Relaxed structures: Fm-3m ScN(100) on P63/mmc MoSe2(0001)

7 cells of ScN(100) on 8 of MoSe2(0001), with [011] along [11-20]; the film is strained by +3.9% and +2.9% in the plane and −1.2% along its normal. The learned potential PET-MAD placed the film on the substrate, for up to three pairs of terminations. DFT then relaxed up to 6 Å on each side of the interface, with the rest of the substrate held and the rest of the film rigid, and the same atoms of each slab alone.

The interface (32 Mo, 70 N, 70 Sc and 64 Se atoms), relaxed in r2SCAN+rVV10:
236
Lattice="3.31 0 0 0 22.9321 0 0 0 60.48" pbc="T T F"
Se 1.66 0.955 7.266
Se 0.005 3.822 7.266
Se 1.66 6.688 7.266
Se 0.005 9.555 7.266
Se 1.66 12.421 7.266
Se 0.005 15.288 7.266
Se 1.66 18.154 7.266
Se 0.005 21.021 7.266
Mo 0.003 1.91 8.92
Mo 1.658 4.777 8.92
Mo 0.003 7.643 8.92
Mo 1.658 10.51 8.92
Mo 0.003 13.376 8.92
Mo 1.658 16.243 8.92
Mo 0.003 19.109 8.92
Mo 1.658 21.976 8.92
Se 1.657 0.954 10.569
Se 0.002 3.82 10.569
Se 1.657 6.687 10.569
Se 0.002 9.553 10.569
Se 1.657 12.42 10.569
Se 0.002 15.286 10.569
Se 1.657 18.153 10.569
Se 0.002 21.02 10.569
Se 0 1.911 13.854
Se 1.655 4.777 13.854
Se 0 7.644 13.854
Se 1.655 10.51 13.854
Se 0 13.377 13.854
Se 1.655 16.244 13.854
Se 0 19.11 13.854
Se 1.655 21.977 13.854
Mo 1.655 0.956 15.513
Mo 0 3.822 15.513
Mo 1.655 6.688 15.513
Mo 0 9.555 15.513
Mo 1.655 12.422 15.513
Mo 0 15.288 15.513
Mo 1.655 18.155 15.513
Mo 0 21.021 15.513
Se 0 1.911 17.173
Se 1.655 4.777 17.173
Se 0 7.644 17.173
Se 1.655 10.51 17.173
Se 0 13.377 17.173
Se 1.655 16.244 17.173
Se 0 19.11 17.173
Se 1.655 21.977 17.173
Se 1.655 0.956 20.417
Se 0 3.822 20.417
Se 1.655 6.688 20.417
Se 0 9.555 20.417
Se 1.655 12.422 20.417
Se 0 15.288 20.417
Se 1.655 18.155 20.417
Se 0 21.021 20.417
Mo 0 1.911 22.076
Mo 1.655 4.777 22.076
Mo 0 7.644 22.076
Mo 1.655 10.51 22.076
Mo 0 13.377 22.076
Mo 1.655 16.244 22.076
Mo 0 19.11 22.076
Mo 1.655 21.977 22.076
Se 1.655 0.956 23.736
Se 0 3.822 23.736
Se 1.655 6.688 23.736
Se 0 9.555 23.736
Se 1.655 12.422 23.736
Se 0 15.288 23.736
Se 1.655 18.155 23.736
Se 0 21.021 23.736
Se 0.01 19.125 26.847
Se 1.65 16.225 26.866
Se 1.649 22.011 26.92
Se 0.012 1.938 27.034
Se 0.011 13.34 26.964
Se 1.647 4.784 27.116
Se 0.011 7.631 27.13
Se 1.647 10.481 27.071
Mo 3.304 15.308 28.544
Mo 1.666 18.156 28.492
Mo 3.302 21.003 28.541
Mo 1.669 0.924 28.654
Mo 1.666 12.448 28.656
Mo 3.301 3.796 28.753
Mo 1.667 6.682 28.791
Mo 3.301 9.571 28.754
Se 1.642 16.286 30.183
Se 0.017 19.075 30.164
Se 1.64 21.888 30.236
Se 0.021 1.824 30.346
Se 0.02 13.466 30.28
Se 1.639 4.739 30.423
Se 0.019 7.67 30.434
Se 1.637 10.589 30.38
Sc 0.758 1.241 33.411
N 2.436 2.88 33.426
Sc 0.815 4.511 33.416
N 2.449 6.143 33.428
Sc 0.76 7.777 33.417
N 2.46 9.405 33.428
Sc 0.815 11.044 33.415
N 2.426 12.674 33.424
Sc 0.768 14.317 33.413
N 2.475 15.958 33.42
Sc 0.79 17.604 33.415
N 2.42 19.25 33.418
Sc 0.806 20.891 33.413
N 2.468 22.537 33.42
N 0.785 14.325 35.549
N 0.79 17.606 35.544
N 0.794 20.886 35.545
N 0.782 1.232 35.552
Sc 2.441 2.871 35.561
N 0.795 4.506 35.558
Sc 2.445 6.142 35.564
N 0.784 7.777 35.561
Sc 2.446 9.411 35.564
N 0.795 11.049 35.555
Sc 2.442 12.684 35.56
Sc 2.446 15.962 35.556
Sc 2.442 19.247 35.555
Sc 2.447 22.529 35.557
Sc 0.787 1.229 37.77
N 2.444 2.864 37.777
Sc 0.79 4.503 37.772
N 2.445 6.14 37.779
Sc 0.787 7.777 37.773
N 2.445 9.417 37.779
Sc 0.791 11.051 37.772
N 2.444 12.692 37.776
Sc 0.788 14.327 37.769
N 2.445 15.969 37.772
Sc 0.789 17.606 37.768
N 2.444 19.245 37.772
Sc 0.79 20.884 37.768
N 2.445 22.52 37.774
N 0.789 1.226 39.972
Sc 2.444 2.864 39.972
N 0.789 4.502 39.972
Sc 2.444 6.14 39.972
N 0.789 7.778 39.972
Sc 2.444 9.416 39.972
N 0.789 11.054 39.972
Sc 2.444 12.692 39.972
N 0.789 14.33 39.972
Sc 2.444 15.968 39.972
N 0.789 17.606 39.972
Sc 2.444 19.244 39.972
N 0.789 20.882 39.972
Sc 2.444 22.52 39.972
Sc 0.789 1.226 42.196
N 2.444 2.864 42.196
Sc 0.789 4.502 42.196
N 2.444 6.14 42.196
Sc 0.789 7.778 42.196
N 2.444 9.416 42.196
Sc 0.789 11.054 42.196
N 2.444 12.692 42.196
Sc 0.789 14.33 42.196
N 2.444 15.968 42.196
Sc 0.789 17.606 42.196
N 2.444 19.244 42.196
Sc 0.789 20.882 42.196
N 2.444 22.52 42.196
N 0.789 1.226 44.419
Sc 2.444 2.864 44.419
N 0.789 4.502 44.419
Sc 2.444 6.14 44.419
N 0.789 7.778 44.419
Sc 2.444 9.416 44.419
N 0.789 11.054 44.419
Sc 2.444 12.692 44.419
N 0.789 14.33 44.419
Sc 2.444 15.968 44.419
N 0.789 17.606 44.419
Sc 2.444 19.244 44.419
N 0.789 20.882 44.419
Sc 2.444 22.52 44.419
Sc 0.789 1.226 46.643
N 2.444 2.864 46.643
Sc 0.789 4.502 46.643
N 2.444 6.14 46.643
Sc 0.789 7.778 46.643
N 2.444 9.416 46.643
Sc 0.789 11.054 46.643
N 2.444 12.692 46.643
Sc 0.789 14.33 46.643
N 2.444 15.968 46.643
Sc 0.789 17.606 46.643
N 2.444 19.244 46.643
Sc 0.789 20.882 46.643
N 2.444 22.52 46.643
N 0.789 1.226 48.866
Sc 2.444 2.864 48.866
N 0.789 4.502 48.866
Sc 2.444 6.14 48.866
N 0.789 7.778 48.866
Sc 2.444 9.416 48.866
N 0.789 11.054 48.866
Sc 2.444 12.692 48.866
N 0.789 14.33 48.866
Sc 2.444 15.968 48.866
N 0.789 17.606 48.866
Sc 2.444 19.244 48.866
N 0.789 20.882 48.866
Sc 2.444 22.52 48.866
Sc 0.792 1.227 51.063
N 2.442 2.862 51.077
Sc 0.792 4.503 51.063
N 2.442 6.138 51.077
Sc 0.792 7.779 51.063
N 2.442 9.414 51.077
Sc 0.792 11.055 51.063
N 2.442 12.69 51.077
Sc 0.792 14.331 51.063
N 2.442 15.966 51.077
Sc 0.792 17.607 51.063
N 2.442 19.242 51.077
Sc 0.792 20.883 51.063
N 2.442 22.518 51.077
N 0.788 1.223 53.222
Sc 2.444 2.863 53.191
N 0.788 4.5 53.222
Sc 2.444 6.139 53.191
N 0.788 7.775 53.222
Sc 2.444 9.415 53.191
N 0.788 11.052 53.222
Sc 2.444 12.691 53.191
N 0.788 14.327 53.222
Sc 2.444 15.967 53.191
N 0.788 17.604 53.222
Sc 2.444 19.243 53.191
N 0.788 20.88 53.222
Sc 2.444 22.519 53.191

The strained slab of Fm-3m ScN(100) alone (70 N and 70 Sc atoms), relaxed in r2SCAN+rVV10:
140
Lattice="3.31 0 0 0 22.9321 0 0 0 33.6" pbc="T T F"
Sc 0.788 1.224 6.905
N 2.442 2.863 6.895
Sc 0.788 4.5 6.905
N 2.442 6.139 6.895
Sc 0.788 7.776 6.905
N 2.442 9.415 6.895
Sc 0.788 11.053 6.905
N 2.442 12.691 6.895
Sc 0.788 14.329 6.905
N 2.442 15.967 6.895
Sc 0.788 17.605 6.905
N 2.442 19.243 6.895
Sc 0.788 20.881 6.905
N 2.442 22.519 6.895
N 0.787 1.225 9.031
Sc 2.443 2.863 9.037
N 0.787 4.501 9.031
Sc 2.443 6.139 9.037
N 0.787 7.777 9.031
Sc 2.443 9.415 9.037
N 0.787 11.053 9.031
Sc 2.443 12.691 9.037
N 0.787 14.329 9.031
Sc 2.443 15.967 9.037
N 0.787 17.605 9.031
Sc 2.443 19.243 9.037
N 0.787 20.881 9.031
Sc 2.443 22.519 9.037
Sc 0.788 1.225 11.248
Sc 0.788 4.501 11.248
Sc 0.788 7.777 11.248
Sc 0.788 11.053 11.248
Sc 0.788 14.329 11.248
Sc 0.788 17.605 11.248
Sc 0.788 20.881 11.248
N 2.442 2.863 11.252
N 2.442 6.139 11.252
N 2.442 9.415 11.252
N 2.442 12.691 11.252
N 2.442 15.967 11.252
N 2.442 19.244 11.252
N 2.442 22.519 11.252
N 0.788 1.225 13.447
Sc 2.443 2.863 13.447
N 0.788 4.501 13.447
Sc 2.443 6.139 13.447
N 0.788 7.777 13.447
Sc 2.443 9.415 13.447
N 0.788 11.053 13.447
Sc 2.443 12.691 13.447
N 0.788 14.329 13.447
Sc 2.443 15.967 13.447
N 0.788 17.605 13.447
Sc 2.443 19.243 13.447
N 0.788 20.881 13.447
Sc 2.443 22.519 13.447
Sc 0.788 1.225 15.671
N 2.443 2.863 15.671
Sc 0.788 4.501 15.671
N 2.443 6.139 15.671
Sc 0.788 7.777 15.671
N 2.443 9.415 15.671
Sc 0.788 11.053 15.671
N 2.443 12.691 15.671
Sc 0.788 14.329 15.671
N 2.443 15.967 15.671
Sc 0.788 17.605 15.671
N 2.443 19.243 15.671
Sc 0.788 20.881 15.671
N 2.443 22.519 15.671
N 0.788 1.225 17.894
Sc 2.443 2.863 17.894
N 0.788 4.501 17.894
Sc 2.443 6.139 17.894
N 0.788 7.777 17.894
Sc 2.443 9.415 17.894
N 0.788 11.053 17.894
Sc 2.443 12.691 17.894
N 0.788 14.329 17.894
Sc 2.443 15.967 17.894
N 0.788 17.605 17.894
Sc 2.443 19.243 17.894
N 0.788 20.881 17.894
Sc 2.443 22.519 17.894
Sc 0.788 1.225 20.118
N 2.443 2.863 20.118
Sc 0.788 4.501 20.118
N 2.443 6.139 20.118
Sc 0.788 7.777 20.118
N 2.443 9.415 20.118
Sc 0.788 11.053 20.118
N 2.443 12.691 20.118
Sc 0.788 14.329 20.118
N 2.443 15.967 20.118
Sc 0.788 17.605 20.118
N 2.443 19.243 20.118
Sc 0.788 20.881 20.118
N 2.443 22.519 20.118
N 0.788 1.225 22.341
Sc 2.443 2.863 22.341
N 0.788 4.501 22.341
Sc 2.443 6.139 22.341
N 0.788 7.777 22.341
Sc 2.443 9.415 22.341
N 0.788 11.053 22.341
Sc 2.443 12.691 22.341
N 0.788 14.329 22.341
Sc 2.443 15.967 22.341
N 0.788 17.605 22.341
Sc 2.443 19.243 22.341
N 0.788 20.881 22.341
Sc 2.443 22.519 22.341
Sc 0.791 1.226 24.538
Sc 0.791 4.502 24.538
Sc 0.791 7.778 24.538
Sc 0.791 11.054 24.538
Sc 0.791 14.33 24.538
Sc 0.791 17.606 24.538
Sc 0.791 20.882 24.538
N 2.44 2.861 24.552
N 2.44 6.137 24.552
N 2.44 9.414 24.552
N 2.44 12.69 24.552
N 2.44 15.966 24.552
N 2.44 19.242 24.552
N 2.44 22.518 24.552
N 0.787 1.223 26.697
Sc 2.443 2.862 26.666
N 0.787 4.499 26.697
Sc 2.443 6.138 26.666
N 0.787 7.775 26.697
Sc 2.443 9.414 26.666
N 0.787 11.051 26.697
Sc 2.443 12.69 26.666
N 0.787 14.327 26.697
Sc 2.443 15.966 26.666
N 0.787 17.603 26.697
Sc 2.443 19.242 26.666
N 0.787 20.879 26.697
Sc 2.443 22.518 26.666
